Relaxed surfaces of ThRhP (P-6m2)

Miller indices refer to the conventional cell with roughly a = 4.2 Å, c = 3.9 Å. A slab's termination, or an adsorbate's site, needn't be the most stable one. Unless it was free, the lattice is the bulk crystal's, which may come from another functional.

A (10-11) slab (3 P, 3 Rh and 3 Th atoms), relaxed in RPBE with the first 3 atoms held:
9
Lattice="4.232 0 0 2.116 5.3437 0 0 0 21.8434" pbc="T T F"
Rh 2.116 3.407 10.477
Th 2.116 0.316 10.922
P 4.232 2.569 11.366
Rh 2.116 0.608 8.145
Th 4.232 2.668 8.446
P 2.116 4.907 8.383
Rh 4.232 1.066 13.26
Th 2.116 3.262 13.478
P 2.116 0.041 13.887

A (10-11) slab (3 P, 3 Rh and 3 Th atoms), relaxed in RPBE with the first 5 atoms held:
9
Lattice="4.232 0 0 2.116 5.3437 0 0 0 21.8434" pbc="T T F"
Rh 2.116 0.608 6.895
P 2.116 4.907 7.133
Th 4.232 2.668 7.196
Rh 2.116 3.407 9.227
Th 2.116 0.316 9.672
P 4.232 2.452 10.09
Rh 4.232 1.023 12.01
Th 2.116 3.217 12.215
P 4.232 5.317 12.634

A (10-11) slab (3 P, 3 Rh and 3 Th atoms), relaxed in RPBE with the first 5 atoms held:
9
Lattice="4.232 0 0 2.116 5.3437 0 0 0 21.8434" pbc="T T F"
P 2.116 0.041 6.706
Th 2.116 3.262 7.115
Rh 4.232 1.066 7.334
P 4.232 2.569 9.227
Th 2.116 0.316 9.672
Rh 2.116 3.51 10.088
Th 4.232 2.708 12.127
P 2.116 4.954 12.207
Rh 2.116 0.65 12.458

A (10-11) slab with C added as an adsorbate (1 C, 6 P, 6 Rh and 6 Th atoms), relaxed in RPBE with the first 10 atoms held:
19
Lattice="2.116 5.3437 0 -6.348 5.3437 0 0 0 21.8434" pbc="T T F"
P -4.232 5.384 6.706
P 0 5.384 6.706
Th -2.116 3.262 7.115
Th -4.232 8.606 7.115
Rh 0 1.066 7.334
Rh -2.116 6.409 7.334
P 0 2.569 9.227
P -2.116 7.913 9.227
Th -4.232 5.66 9.672
Th 0 5.66 9.672
Rh -4.232 8.884 9.967
Rh -2.126 3.42 10.158
P -4.233 10.399 12.045
Th 0.238 2.731 12.182
Th -2.347 7.934 12.17
P -1.984 4.659 12.339
C -2.108 2.831 12.462
Rh -4.078 5.69 12.496
Rh -0.066 6.01 12.462

A (10-11) slab with C added as an adsorbate (1 C, 6 P, 6 Rh and 6 Th atoms), relaxed in RPBE with the first 10 atoms held:
19
Lattice="2.116 5.3437 0 -6.348 5.3437 0 0 0 21.8434" pbc="T T F"
Rh -4.232 5.952 6.895
Rh 0 5.952 6.895
P -2.116 4.907 7.133
P -4.232 10.25 7.133
Th 0 2.668 7.196
Th -2.116 8.012 7.196
Rh -2.116 3.407 9.227
Rh -4.232 8.751 9.227
Th -4.232 5.66 9.672
Th 0 5.66 9.672
P 0.009 2.494 10.065
P -2.107 7.772 10.071
Rh -2.309 6.324 11.974
Rh -0.197 1.191 12.071
Th -4.074 8.953 12.135
C -3.903 4.692 12.246
Th -2.107 3.154 12.271
P -0.158 5.338 12.609
P -4.466 6.195 13.003
